Relaxed structures from a DFT study of atomic H adsorbed on hydroxylated anatase TiO2(001), with 4.7 terminal OH per nm²

They can include metastable forms and reference structures, such as a clean host or a free molecule. Learned potentials proposed many of the starting structures, and made any amorphous part.

A slab (H13O78Ti36, net moment 1 μB), relaxed in r2SCAN+rVV10 with the first 63 atoms held:
127
Lattice="11.3252 0 0 0 11.3252 0 0 0 29" pbc="T T F"
H 8.209 0.358 5
H 1.219 0.565 5.51
H 5.074 3.08 5.616
O 7.602 0.597 5.709
H 11.316 2.146 5.725
O 0.296 0.587 5.818
O 3.492 0.589 5.821
H 3.692 1.567 5.768
H 7.426 2.144 5.76
O 11.254 3.138 5.788
O 4.137 3.077 5.883
O 7.269 3.125 5.881
O 0.017 5.879 6.621
O 3.733 5.895 6.627
O 7.56 5.909 6.598
O 11.28 9.149 6.622
O 3.805 9.166 6.598
O 7.571 9.197 6.658
Ti 11.31 4.165 7.205
Ti 3.755 10.856 7.22
Ti 7.536 10.867 7.233
Ti 3.772 4.221 7.28
Ti 7.527 4.213 7.252
Ti 11.322 10.812 7.269
Ti -0.001 7.499 7.414
Ti 3.772 7.538 7.405
Ti 7.549 7.511 7.417
O 9.453 11.131 7.65
O 5.666 11.151 7.643
O 1.909 3.917 7.657
O 9.411 4.004 7.693
O 5.644 4.198 7.778
O 5.663 7.532 7.775
O 9.434 7.519 7.785
O 1.884 7.566 7.78
O 1.871 10.9 7.752
O 3.765 3.738 9.233
O 7.541 3.722 9.218
O 11.323 3.737 9.187
O 7.551 11.246 9.197
O 11.315 11.25 9.237
O 3.781 11.277 9.204
O 3.774 7.502 9.328
O 7.546 7.479 9.333
O 11.324 7.494 9.337
Ti 1.874 3.714 9.639
Ti 9.431 3.734 9.633
Ti 5.655 11.305 9.639
Ti 9.438 11.298 9.65
Ti 5.659 3.75 9.663
Ti 1.887 7.501 9.727
Ti 5.658 7.518 9.728
Ti 9.437 7.51 9.728
Ti 1.89 11.271 9.658
O 1.877 1.839 10.058
O 5.665 1.846 10.059
O 9.434 1.844 10.06
O 1.883 5.615 10.093
O 5.657 5.631 10.125
O 9.435 5.617 10.103
O 1.894 9.389 10.119
O 5.66 9.404 10.093
O 9.427 9.398 10.096
O 1.88 11.288 11.649
O 5.649 11.294 11.619
O 9.443 11.301 11.647
O 1.881 3.721 11.675
O 5.673 3.726 11.693
O 9.418 3.735 11.682
O 1.896 7.495 11.7
O 5.636 7.516 11.706
O 9.448 7.518 11.675
Ti 1.883 9.404 12.027
Ti 5.647 9.415 12.014
Ti 9.441 9.418 12.013
Ti 1.885 1.84 12.082
Ti 5.641 1.831 12.074
Ti 9.44 1.87 12.068
Ti 1.884 5.592 12.103
Ti 5.643 5.59 12.087
Ti 9.461 5.618 12.078
O 3.768 9.441 12.434
O 7.544 9.429 12.415
O 11.322 9.402 12.431
O 3.767 1.836 12.528
O 7.56 1.797 12.525
O 11.305 1.815 12.537
O 0.007 5.616 12.548
O 7.529 5.691 12.528
O 3.785 5.634 12.579
O 5.664 1.525 14.015
O 9.421 5.947 14.012
O 1.882 9.389 14.004
O 5.659 9.436 13.989
O 9.428 9.362 13.987
O 1.876 1.597 14.051
O 9.427 1.796 14.14
O 1.883 5.77 14.118
O 5.686 5.643 14.178
Ti 3.768 9.407 14.331
Ti 7.545 9.414 14.3
Ti 11.32 9.381 14.33
Ti 7.549 1.425 14.442
Ti 7.544 6.063 14.422
Ti 3.771 1.393 14.492
Ti 11.313 1.416 14.479
Ti 3.777 6.023 14.523
Ti 11.313 6.051 14.514
O 7.485 7.714 15.04
O 0.012 7.74 15.129
O 3.794 7.705 15.065
O 3.753 11.03 15.139
O 7.597 11.079 15.068
O 11.286 11.064 15.072
O 3.864 2.456 15.917
O 7.221 2.612 15.883
O 11.02 5.004 15.947
O 0.195 2.492 15.988
H 3.803 3.45 16.016
H 7.708 3.921 16.002
H 11.21 4.021 16.003
O 8.047 4.919 15.98
H 9.021 4.921 16.111
O 3.713 5.007 16.088
H 6.29 2.598 16.156
H 1.054 2.389 16.418
H 3.062 5.275 16.746

A slab (H13O78Ti36, net moment 1 μB), relaxed in r2SCAN+rVV10 with the first 63 atoms held:
127
Lattice="11.3252 0 0 0 11.3252 0 0 0 29" pbc="T T F"
H 8.209 0.358 5
H 1.219 0.565 5.51
H 5.074 3.08 5.616
O 7.602 0.597 5.709
H 11.316 2.146 5.725
O 0.296 0.587 5.818
O 3.492 0.589 5.821
H 3.692 1.567 5.768
H 7.426 2.144 5.76
O 11.254 3.138 5.788
O 4.137 3.077 5.883
O 7.269 3.125 5.881
O 0.017 5.879 6.621
O 3.733 5.895 6.627
O 7.56 5.909 6.598
O 11.28 9.149 6.622
O 3.805 9.166 6.598
O 7.571 9.197 6.658
Ti 11.31 4.165 7.205
Ti 3.755 10.856 7.22
Ti 7.536 10.867 7.233
Ti 3.772 4.221 7.28
Ti 7.527 4.213 7.252
Ti 11.322 10.812 7.269
Ti -0.001 7.499 7.414
Ti 3.772 7.538 7.405
Ti 7.549 7.511 7.417
O 9.453 11.131 7.65
O 5.666 11.151 7.643
O 1.909 3.917 7.657
O 9.411 4.004 7.693
O 5.644 4.198 7.778
O 5.663 7.532 7.775
O 9.434 7.519 7.785
O 1.884 7.566 7.78
O 1.871 10.9 7.752
O 3.765 3.738 9.233
O 7.541 3.722 9.218
O 11.323 3.737 9.187
O 7.551 11.246 9.197
O 11.315 11.25 9.237
O 3.781 11.277 9.204
O 3.774 7.502 9.328
O 7.546 7.479 9.333
O 11.324 7.494 9.337
Ti 1.874 3.714 9.639
Ti 9.431 3.734 9.633
Ti 5.655 11.305 9.639
Ti 9.438 11.298 9.65
Ti 5.659 3.75 9.663
Ti 1.887 7.501 9.727
Ti 5.658 7.518 9.728
Ti 9.437 7.51 9.728
Ti 1.89 11.271 9.658
O 1.877 1.839 10.058
O 5.665 1.846 10.059
O 9.434 1.844 10.06
O 1.883 5.615 10.093
O 5.657 5.631 10.125
O 9.435 5.617 10.103
O 1.894 9.389 10.119
O 5.66 9.404 10.093
O 9.427 9.398 10.096
O 1.88 11.287 11.647
O 5.651 11.294 11.62
O 9.443 11.301 11.647
O 1.883 3.721 11.675
O 5.675 3.726 11.693
O 9.419 3.735 11.682
O 1.896 7.495 11.701
O 5.637 7.516 11.706
O 9.45 7.519 11.674
Ti 1.883 9.404 12.027
Ti 5.648 9.415 12.014
Ti 9.442 9.418 12.013
Ti 1.886 1.839 12.081
Ti 5.643 1.833 12.075
Ti 9.441 1.871 12.068
Ti 1.885 5.591 12.103
Ti 5.644 5.591 12.088
Ti 9.462 5.619 12.077
O 3.769 9.441 12.434
O 7.545 9.428 12.416
O 11.323 9.402 12.431
O 3.768 1.836 12.527
O 7.561 1.796 12.527
O 11.305 1.815 12.535
O 0.009 5.615 12.549
O 7.531 5.689 12.528
O 3.786 5.634 12.581
O 5.664 1.541 14.022
O 1.877 1.583 14.044
O 9.423 5.96 14.008
O 1.883 9.394 14.004
O 5.66 9.434 13.988
O 9.429 9.362 13.988
O 9.43 1.798 14.142
O 1.885 5.766 14.122
O 5.689 5.647 14.176
Ti 3.769 9.409 14.33
Ti 7.546 9.414 14.3
Ti 11.321 9.383 14.331
Ti 7.55 1.427 14.444
Ti 7.547 6.066 14.422
Ti 3.77 1.394 14.491
Ti 11.314 1.416 14.477
Ti 3.779 6.024 14.524
Ti 11.315 6.053 14.514
O 7.485 7.716 15.043
O 0.017 7.742 15.129
O 3.793 7.705 15.065
O 3.76 11.032 15.138
O 7.595 11.081 15.065
O 11.283 11.064 15.074
O 3.831 2.459 15.916
O 7.238 2.612 15.891
O 11.002 5.004 15.944
O 0.225 2.503 15.973
H 3.788 3.454 16.018
H 7.724 3.923 16.001
H 11.207 4.024 15.999
O 8.061 4.921 15.974
H 9.037 4.926 16.1
O 3.731 5.013 16.093
H 6.311 2.599 16.176
H 1.106 2.424 16.363
H 3.117 5.304 16.777
